Relaxed surfaces of CaAl2S4 (Fddd)

Miller indices refer to the conventional cell with roughly a = 12.1 Å, b = 20.1 Å, c = 20.2 Å. A slab's termination, or an adsorbate's site, needn't be the most stable one. Unless it was free, the lattice is the bulk crystal's, which may come from another functional.

A (001) slab (32 Al, 16 Ca and 64 S atoms), relaxed in r2SCAN with the first 68 atoms held:
112
Lattice="11.7171 0 0 -5.4853 10.3538 0 0 0 35.2926" pbc="T T F"
S -2.731 5.186 11.737
S 3.118 5.189 11.748
S 0.371 10.342 11.748
S 6.22 10.345 11.737
Ca 1.745 7.765 12.53
Ca -1.371 2.588 12.607
Ca 4.487 2.588 12.568
Ca -4.114 7.765 12.568
S 1.548 2.581 13.389
S 7.426 2.596 13.389
S -1.187 7.751 13.4
S 4.676 7.78 13.4
S 4.208 0.937 15.074
S 10.067 0.937 15.121
Al 1.959 1.161 15.099
Al 7.818 1.161 15.096
Al 1.156 4.016 15.096
Al 7.015 4.016 15.099
S -1.092 4.24 15.121
S 4.766 4.24 15.074
S 1.849 6.145 15.079
S 7.708 6.145 15.116
Al -1.751 6.375 15.109
Al 4.107 6.375 15.087
Al -0.618 9.156 15.087
Al 5.24 9.156 15.109
S -4.218 9.385 15.116
S 1.64 9.385 15.079
S 1.567 2.596 16.807
S 7.407 2.581 16.807
S -1.183 7.78 16.796
S 4.672 7.751 16.796
Ca -1.371 2.588 17.627
Ca 4.487 2.588 17.588
Ca 1.745 7.765 17.627
Ca -4.114 7.765 17.666
S -2.74 5.189 18.447
S 6.229 10.342 18.447
S 3.128 5.186 18.458
S 0.361 10.345 18.458
Al 6.822 1.152 20.145
S 9.017 1.569 20.133
S 3.007 1.922 20.138
S 5.968 3.255 20.138
S -0.042 3.608 20.133
Al 2.152 4.025 20.145
Al 1.45 0.314 20.155
Al 7.525 4.863 20.155
Al -1.293 5.491 20.158
Al 4.08 6.329 20.167
S 6.274 6.746 20.179
S 0.264 7.099 20.175
S 3.225 8.432 20.175
S -2.785 8.785 20.179
Al -0.591 9.202 20.167
Al 4.782 10.04 20.158
S 0.002 0.012 21.865
S 5.871 0.009 21.854
S 3.104 5.168 21.854
S 8.972 5.165 21.865
Ca -1.371 2.588 22.647
Ca 4.487 2.588 22.685
Ca -4.114 7.765 22.685
Ca 1.745 7.765 22.724
S 1.56 2.603 23.517
S 7.414 2.574 23.517
S -1.175 7.773 23.506
S 4.664 7.758 23.506
Ca -1.371 2.588 8.14
Ca 1.745 7.765 8.179
S -0.051 0.148 8.299
S 9.026 5.029 8.299
S 3.045 5.326 8.278
S 0.444 10.205 8.278
Al 7.265 0.286 10.049
Al 1.71 4.891 10.049
Al 4.579 5.484 10.007
Al -1.904 6.349 9.986
S 6.131 7.077 9.981
S -2.642 8.454 9.981
Al 5.393 9.181 9.986
Al -1.09 10.047 10.007
Al 1.055 1.091 10.081
S 3.193 1.572 10.077
S 5.782 3.605 10.077
Al 7.919 4.086 10.081
S 8.757 1.943 10.166
S 0.217 3.234 10.166
S 0.322 6.683 10.163
S 3.167 8.847 10.163
S 4.665 0.885 25.114
S 4.31 4.292 25.114
S 7.311 5.999 25.056
S -3.822 9.532 25.056
S 10.428 0.961 25.241
Al 6.951 1.14 25.193
Al 2.024 4.037 25.193
S -1.453 4.215 25.241
S 1.454 6.152 25.222
Al -0.769 6.333 25.246
Al 5.078 6.383 25.204
Al -1.589 9.147 25.204
Al 4.258 9.197 25.246
S 2.035 9.379 25.222
Al 0.915 1.302 25.251
Al 8.059 3.875 25.251
S 1.708 2.595 26.957
S 7.266 2.581 26.957
Ca -4.114 7.765 27.045
S -1.36 7.759 26.973
S 4.849 7.772 26.973
Ca 4.487 2.588 27.137

A (112) slab (48 Al, 24 Ca and 96 S atoms), relaxed in r2SCAN with the first 56 atoms held:
168
Lattice="11.7171 0 0 -0.7465 28.952 0 0 0 24.9695" pbc="T T F"
S 1.294 13.819 11.128
S 0.921 28.321 11.155
S 4.303 11.254 11.271
S 10.171 11.264 11.276
S 3.925 25.747 11.254
S 9.774 25.753 11.264
S 7.001 13.563 11.372
S 6.628 28.072 11.405
Al 6.425 6.068 11.64
Al 0.567 6.084 11.656
Al 9.195 13.273 11.672
Al 5.084 20.524 11.673
Al 10.942 20.526 11.675
Al 8.822 27.765 11.688
S 2.825 5.925 11.821
S 8.683 5.899 11.795
S 8.693 20.349 11.813
S 2.835 20.382 11.847
S 5.861 8.247 11.901
S -0.002 8.268 11.88
S -0.383 22.746 11.893
S 5.495 22.735 11.903
Al 2.851 12.68 12.264
Al 2.478 27.159 12.267
Ca 0.187 1.627 12.512
Ca 6.045 1.6 12.485
Ca 8.788 8.838 12.485
Ca 2.929 8.865 12.512
Ca 5.672 16.049 12.457
Ca -0.187 16.076 12.485
Ca 2.556 23.314 12.485
Ca 8.415 23.287 12.457
Al 5.75 12.234 12.705
Al 5.377 26.708 12.703
S 3.106 2.179 13.066
S 8.984 2.168 13.077
S 5.766 4.533 13.123
S 8.603 16.647 13.09
S 2.74 16.668 13.069
S 5.776 18.99 13.148
S -0.092 4.565 13.156
S -0.082 19.016 13.175
Al 3.517 4.39 13.297
Al 9.376 4.388 13.295
Al 11.123 11.641 13.298
Al 2.176 18.846 13.33
Al 8.035 18.831 13.314
Al 10.75 26.102 13.282
S 1.6 11.351 13.598
S 1.227 25.795 13.565
S 4.298 13.66 13.699
S 10.147 13.65 13.693
S 3.93 28.119 13.715
S 9.798 28.114 13.705
S 7.307 11.095 13.841
S 6.934 25.545 13.815
S 7.17 0.579 7.515
S 1.331 0.505 7.602
S 0.888 14.926 7.642
S 6.703 14.961 7.564
S 10.055 2.937 7.803
S 4.067 2.966 7.796
S 9.596 17.401 7.814
S 2.952 11.936 7.936
S 3.579 17.374 7.913
S 9.029 12.001 8.029
S 2.606 26.473 8.002
S 0.268 9.631 8.167
S -0.586 24.21 8.232
S 5.326 24.174 8.239
S 8.285 26.528 8.222
S 6.152 9.79 8.294
Al 2.424 9.955 8.405
Al 8.325 10.087 8.512
Al 5.768 1.859 8.719
Al 5.323 16.287 8.745
Al -0.027 1.783 8.779
Al 11.248 16.248 8.762
Al 3.265 24.642 8.837
Ca 5.526 27.135 8.826
Al 8.64 1.542 8.873
Ca 0.061 12.493 8.934
Ca 5.548 12.61 8.947
Al 8.197 15.963 8.865
Al 9.056 24.671 8.865
Ca 0.013 27.015 8.908
Al 2.832 1.426 9.035
Ca 2.987 5.139 9.144
Ca 8.851 5.16 9.133
Al 2.346 15.77 9.17
Ca 2.488 19.586 9.189
Ca 8.355 19.632 9.162
S 0.07 5.917 9.424
S 5.957 5.952 9.392
S 3.214 8.139 9.376
S 9.037 8.172 9.398
S -0.361 20.427 9.41
S 5.49 20.41 9.409
S 2.347 22.745 9.573
S 8.228 22.705 9.55
Al 11.289 8.134 9.653
Al 5.467 8.17 9.675
Al 5.96 22.633 9.691
Al 0.084 22.66 9.67
S 4.604 0.505 10.074
S 10.252 0.489 10.15
S 1.401 2.862 10.132
S 7.285 2.905 10.07
S 4.201 14.925 10.132
S 9.836 14.92 10.112
S 6.869 17.338 10.08
S 0.938 17.312 10.161
S 7.663 7.602 14.808
S 4.4 9.989 14.838
S 7.201 22.052 14.837
S 10.066 24.425 14.82
S 1.732 7.576 14.889
S 10.482 9.994 14.858
S 1.316 22.009 14.899
S 3.997 24.41 14.896
Al 2.641 2.281 15.279
Al 8.518 2.254 15.299
Al 3.135 16.744 15.295
Al 9.03 16.781 15.316
S 0.373 2.209 15.419
S 6.254 2.17 15.396
S 8.531 18.997 15.546
S 3.111 4.504 15.561
S 8.962 4.487 15.559
S 11.281 16.742 15.571
S 5.387 16.776 15.594
S 2.644 18.962 15.577
Ca 0.247 5.282 15.808
Ca 6.113 5.328 15.78
Al 6.255 9.144 15.799
Ca -0.25 19.754 15.836
Ca 5.614 19.775 15.826
Al 5.769 23.488 15.935
Ca 3.054 12.304 16.023
Ca 8.54 12.422 16.036
Al 11.262 0.244 16.104
Al 5.336 0.272 16.132
Al 0.404 8.951 16.104
Al -0.039 23.372 16.097
Ca 2.329 26.731 16.144
Ca 7.842 26.851 16.062
Al 3.279 8.627 16.225
Al 9.071 8.667 16.207
Al 8.628 23.131 16.191
Al 2.833 23.055 16.251
Al 0.276 14.827 16.458
Al 6.178 14.959 16.564
S 3.275 0.74 16.73
S 9.188 0.705 16.737
S 2.449 15.124 16.675
S -0.43 27.338 16.748
S 8.333 15.284 16.802
S 11.29 12.913 16.941
S 5.65 12.978 17.033
S 5.248 27.393 16.968
S 5.023 7.54 17.057
S 10.723 7.513 17.156
S 4.534 21.948 17.173
S 10.263 21.977 17.167
S 7.713 9.989 17.328
S 1.898 9.954 17.405
S 7.27 24.409 17.368
S 1.432 24.335 17.455

A (001) slab (32 Al, 16 Ca and 64 S atoms), relaxed in r2SCAN with the first 63 atoms held:
112
Lattice="11.7171 0 0 -5.4853 10.3538 0 0 0 34.4722" pbc="T T F"
S -2.731 5.186 11.776
S 3.118 5.189 11.787
S 0.371 10.342 11.787
S 6.22 10.345 11.776
Ca -1.371 2.588 12.646
Ca 4.487 2.588 12.607
Ca -4.114 7.765 12.607
Ca 1.745 7.765 12.568
S 1.548 2.581 13.427
S 7.426 2.596 13.427
S -1.187 7.751 13.438
S 4.676 7.78 13.438
S 4.208 0.937 15.113
Al 1.959 1.161 15.138
Al 7.818 1.161 15.135
Al 1.156 4.016 15.135
Al 7.015 4.016 15.138
S 4.766 4.24 15.113
S 1.849 6.145 15.118
Al -1.751 6.375 15.148
Al 4.107 6.375 15.125
Al -0.618 9.156 15.125
Al 5.24 9.156 15.148
S 1.64 9.385 15.118
S 10.067 0.937 15.16
S -1.092 4.24 15.16
S 7.708 6.145 15.155
S -4.218 9.385 15.155
S 1.567 2.596 16.845
S 7.407 2.581 16.845
S -1.183 7.78 16.834
S 4.672 7.751 16.834
Ca 4.487 2.588 17.627
Ca -1.371 2.588 17.666
Ca -4.114 7.765 17.704
Ca 1.745 7.765 17.666
S -2.74 5.189 18.486
S 3.128 5.186 18.497
S 0.361 10.345 18.497
S 6.229 10.342 18.486
Al 1.45 0.314 20.193
Al 6.822 1.152 20.184
S 9.017 1.569 20.172
S 3.007 1.922 20.176
S 5.968 3.255 20.176
S -0.042 3.608 20.172
Al 2.152 4.025 20.184
Al 7.525 4.863 20.193
Al -1.293 5.491 20.196
Al 4.08 6.329 20.206
S 6.274 6.746 20.218
S 0.264 7.099 20.213
S 3.225 8.432 20.213
S -2.785 8.785 20.218
Al -0.591 9.202 20.206
Al 4.782 10.04 20.196
S 0.002 0.012 21.904
S 5.871 0.009 21.893
S 3.104 5.168 21.893
S 8.972 5.165 21.904
Ca -1.371 2.588 22.685
Ca 4.487 2.588 22.724
Ca -4.114 7.765 22.724
Ca -4.114 7.765 7.745
Ca -1.371 2.588 7.77
Ca 1.745 7.765 7.817
Ca 4.487 2.588 7.854
S 0.005 0.007 8.321
S 5.855 0.007 8.302
S 3.12 5.17 8.302
S 8.97 5.17 8.321
S 6.095 7.118 10.036
S -2.606 8.413 10.036
Al 7.28 0.326 10.079
Al 0.964 1.121 10.099
S 3.157 1.54 10.109
S 8.836 1.938 10.063
S 0.138 3.239 10.063
S 5.818 3.637 10.109
Al 8.011 4.056 10.099
Al 1.694 4.851 10.079
Al 4.543 5.507 10.08
Al -1.772 6.298 10.08
S 0.419 6.72 10.073
S 3.07 8.811 10.073
Al 5.261 9.232 10.08
Al -1.054 10.024 10.08
Ca 1.745 7.765 22.963
S 1.559 2.624 23.525
S 7.415 2.552 23.525
S -1.159 7.761 23.534
S 4.648 7.77 23.534
S 10.435 0.964 25.133
S -1.46 4.213 25.133
S 7.367 6.09 25.076
S -3.878 9.441 25.076
S 4.564 0.936 25.16
Al 0.964 1.222 25.239
Al 8.01 3.955 25.239
S 4.41 4.241 25.16
Al 6.814 1.226 25.295
Al 2.161 3.951 25.295
S 1.49 6.082 25.273
Al -0.758 6.332 25.287
Al 5.138 6.362 25.268
Al -1.649 9.169 25.268
Al 4.247 9.199 25.287
S 1.999 9.449 25.273
S 1.634 2.519 26.943
S 7.34 2.658 26.943
S -1.271 7.741 26.959
S 4.76 7.79 26.959

A (011) slab (32 Al, 16 Ca and 64 S atoms), relaxed in r2SCAN with the first 40 atoms held:
112
Lattice="12.0846 0 0 0 14.2525 0 0 0 28.4022" pbc="T T F"
Al 1.016 0.927 11.637
Al 5.026 8.054 11.637
Al 7.526 0.321 12.231
Al 10.601 7.447 12.231
Ca 10.574 3.701 12.376
Ca 4.532 3.756 12.43
Ca 7.553 10.827 12.376
Ca 1.511 10.882 12.43
Al 4.558 0.01 12.576
Al 1.484 7.136 12.576
Al 7.059 6.53 13.169
Al 11.068 13.656 13.169
S 9.24 6.162 13.515
S 8.887 13.289 13.515
S 6.056 1.375 13.595
S 12.073 1.381 13.604
S 6.054 8.508 13.604
S 12.071 8.501 13.595
S 2.973 5.972 13.766
S 3.069 13.098 13.766
S 6.091 5.109 14.636
S 12.036 12.235 14.636
S 3.033 2.546 14.76
S 9.05 2.555 14.766
S 11.908 4.859 14.828
S 3.01 9.672 14.76
S 9.077 9.681 14.766
S 6.219 11.986 14.828
Al 2.005 4.516 15.198
Al 4.037 11.642 15.198
Al 7.58 3.927 15.81
Al 10.547 11.054 15.81
Ca 1.511 0.193 15.966
Ca 7.553 0.193 15.966
Ca 4.532 7.319 15.966
Ca 10.574 7.319 15.966
Al 10.547 3.585 16.123
Al 7.58 10.711 16.123
Al 4.037 2.996 16.734
Al 2.005 10.123 16.734
S 5.979 5.398 7.455
S 0.063 12.524 7.455
S 3.351 2.38 7.584
S 0.338 4.804 7.614
S 2.691 9.506 7.584
S 5.704 11.93 7.614
S 9.433 2.145 7.658
S 8.694 9.271 7.658
Al 4.788 3.958 8.505
Al 1.255 11.084 8.505
Al 10.787 3.67 8.581
Al 7.34 10.796 8.581
Al 1.834 3.518 8.742
Al 4.208 10.644 8.742
Ca 4.45 0.104 9.014
Ca 7.517 6.935 8.958
Ca 1.592 7.23 9.014
Ca 10.61 14.061 8.958
Al 8.196 2.751 9.462
Al 9.931 9.878 9.462
S 6.016 2.51 9.836
S 0.027 9.637 9.836
S 9.273 4.719 9.908
S 3.154 4.877 9.941
S 8.854 11.845 9.908
S 2.888 12.003 9.941
S 0.222 2.388 9.998
S 5.82 9.515 9.998
S 9.095 1.42 11.088
S 9.032 8.546 11.088
S 0.028 6.064 11.231
S 6.018 6.061 11.233
S 0.025 13.187 11.233
S 6.015 13.19 11.231
S 3.194 1.329 11.324
S 2.848 8.456 11.324
S 6.218 2.654 17.103
S 9.063 4.987 17.123
S 11.909 9.78 17.103
S 9.063 12.113 17.123
S 0.014 2.426 17.237
S 3.016 4.972 17.158
S 6.028 9.552 17.237
S 3.026 12.098 17.158
S 3.234 1.555 18.38
S 11.947 6.255 18.365
S 2.809 8.681 18.38
S 6.179 13.382 18.365
S 9.053 1.343 18.547
S 5.836 6.269 18.471
S 9.074 8.469 18.547
S 0.206 13.395 18.471
Al 11.222 1.096 18.898
Al 6.905 8.223 18.898
Ca 1.331 4.035 19.276
Ca 4.712 11.161 19.276
Ca 7.761 3.808 19.481
Ca 10.366 10.935 19.481
Al 4.879 0.464 19.627
Al 1.163 7.59 19.627
Al 1.725 0.208 19.762
Al 4.318 7.335 19.762
Al 10.318 7.047 19.883
Al 7.809 14.173 19.883
S 0.378 1.745 20.689
S 2.644 6.262 20.738
S 5.665 8.871 20.689
S 3.398 13.388 20.738
S 6.408 1.516 20.828
S 11.719 8.642 20.828
S 9.268 5.484 20.909
S 8.859 12.611 20.909

A (012) slab (48 Al, 24 Ca and 96 S atoms), relaxed in r2SCAN with the first 80 atoms held:
168
Lattice="12.0846 0 0 -6.0423 22.4828 0 0 0 29.3694" pbc="T T F"
Al 5.026 1.381 11.781
Al 4.037 12.623 11.784
S 2.845 0.923 11.993
S -0.011 8.332 12.031
S 6.056 8.336 12.042
S 6.219 12.181 12.026
S -3.007 19.587 12.036
S 3.01 19.581 12.027
S -0.048 11.883 12.13
S 9.112 0.663 12.171
Ca 4.532 5.708 12.392
Ca -1.511 16.967 12.426
Ca 4.532 16.967 12.426
Ca -1.511 5.743 12.461
S 3.069 10.789 12.681
S -0.048 22.051 12.723
S 0.014 3.115 12.81
S 6.031 3.119 12.821
S -3.007 14.347 12.816
S 3.01 14.353 12.825
S 6.219 21.753 12.826
S 8.887 10.529 12.859
Al -1.016 10.07 13.071
Al 4.037 21.311 13.068
Al 4.558 9.307 13.441
Al -1.537 20.559 13.461
Al -4.505 20.134 13.65
Al 7.526 8.903 13.67
Al 1.016 8.14 14.04
Al 2.005 19.382 14.043
S 3.007 3.863 14.295
S 9.075 3.857 14.286
S 3.197 7.681 14.252
S -0.014 15.095 14.3
S 6.054 15.091 14.29
S -0.176 18.939 14.285
S 9.015 7.421 14.43
S 6.091 18.642 14.388
Ca 1.511 1.243 14.685
Ca 7.553 1.243 14.685
Ca 1.511 12.467 14.65
Ca 7.553 12.502 14.719
S 2.973 17.547 14.94
S 0.048 6.327 14.981
S 5.866 6.029 15.084
S 0.011 9.878 15.08
S 6.029 9.874 15.069
S -2.845 17.287 15.117
S -3.035 21.105 15.074
S 3.033 21.112 15.083
Al 8.047 5.587 15.327
Al 7.059 16.829 15.329
Al 1.537 4.835 15.72
Al 1.484 16.066 15.7
Al 4.505 4.41 15.908
Al -1.484 15.662 15.928
Al 10.08 3.658 16.302
Al 5.026 14.898 16.299
S 0.176 3.215 16.544
S 9.052 10.616 16.545
S 2.845 14.44 16.511
S -0.011 21.85 16.549
S 5.994 2.918 16.647
S 3.035 10.622 16.554
S 6.056 21.853 16.559
S -2.973 14.18 16.688
Ca -1.511 8.002 16.943
Ca 4.532 8.002 16.943
Ca 4.532 19.226 16.909
Ca -1.511 19.261 16.978
S 9.112 1.823 17.198
S 5.994 13.086 17.24
S 3.035 5.381 17.333
S 9.052 5.388 17.342
S 0.176 12.788 17.343
S 0.014 16.633 17.328
S 6.031 16.636 17.338
S 2.845 1.563 17.376
Al 5.026 1.105 17.588
Al -2.005 12.345 17.585
S 9.324 6.377 7.292
S -0.239 17.648 7.282
S 3.321 6.102 7.513
S 5.739 17.353 7.515
S 0.397 8.504 8.304
S 6.318 8.504 8.303
S -3.415 19.769 8.275
S 2.757 19.76 8.339
Ca 4.387 3.737 8.484
Ca 4.693 14.992 8.516
Al 7.88 6.927 8.822
Al -1.295 7.041 8.841
Al 1.191 18.176 8.832
Al -1.728 18.308 8.812
Al 4.697 7.138 8.944
Al 1.684 6.762 9.045
Al -4.695 18.025 9.031
Al 4.381 18.381 8.963
S 6.045 1.63 9.717
S 6.274 5.38 9.742
S 3.042 12.891 9.709
S -3.034 16.711 9.714
S 0.092 1.456 9.796
S 0.024 5.459 9.756
S -3.132 12.698 9.799
S 2.792 16.641 9.768
Ca -4.561 21.382 10.343
S 9.223 7.723 10.444
Ca 1.482 10.061 10.398
Ca 7.638 10.143 10.394
S -0.175 18.99 10.435
Ca 1.48 21.311 10.442
S 3.201 7.728 10.495
S -0.185 15.027 10.547
S 5.887 18.971 10.502
S 9.248 3.794 10.583
S 3.022 4.092 10.634
S 6.058 15.358 10.668
Al 7.108 3.347 10.83
Al 1.951 14.583 10.829
Al 1.504 2.591 11.176
Al 7.561 13.838 11.201
Al 10.641 2.152 11.326
Al -1.571 13.387 11.314
Al 10.623 0.361 17.946
Al 4.472 11.594 18.062
Al 1.516 11.131 18.168
Al -4.511 22.347 18.179
Al 7.992 10.392 18.541
Al 0.895 21.659 18.649
S 0.023 9.591 18.694
S 3.148 21.238 18.737
S 5.858 9.937 18.81
S 3.138 17.332 18.792
Ca 7.46 3.627 18.943
S -0.146 5.986 18.877
S 5.86 5.986 18.933
S -2.767 17.383 18.904
S -2.999 20.915 18.865
Ca 1.558 3.665 19.036
Ca 1.645 14.847 18.998
Ca 7.471 14.966 19.061
S 6.099 1.024 19.597
S 8.839 8.314 19.595
S 2.899 12.261 19.571
S 6.074 19.252 19.597
S 0.224 19.647 19.576
S 0.001 0.823 19.658
S 3.011 8.266 19.655
S -2.985 12.06 19.662
Al -3.794 19.107 19.984
Al 1.343 6.966 20.344
Al -1.668 6.586 20.405
Al 4.769 17.506 20.438
Al 1.812 18.201 20.372
Al 7.24 6.787 20.534
Al 4.322 6.679 20.562
Al -1.314 17.968 20.571
Ca -1.348 9.98 20.842
S 8.8 5.196 21.026
S 5.79 15.71 20.986
Ca 4.669 21.017 20.985
S 2.629 5.222 21.108
S 0.376 16.606 21.093
S -0.31 7.616 21.856
S 3.397 18.767 21.87
S -2.745 18.938 21.928
S 5.817 7.325 22.088
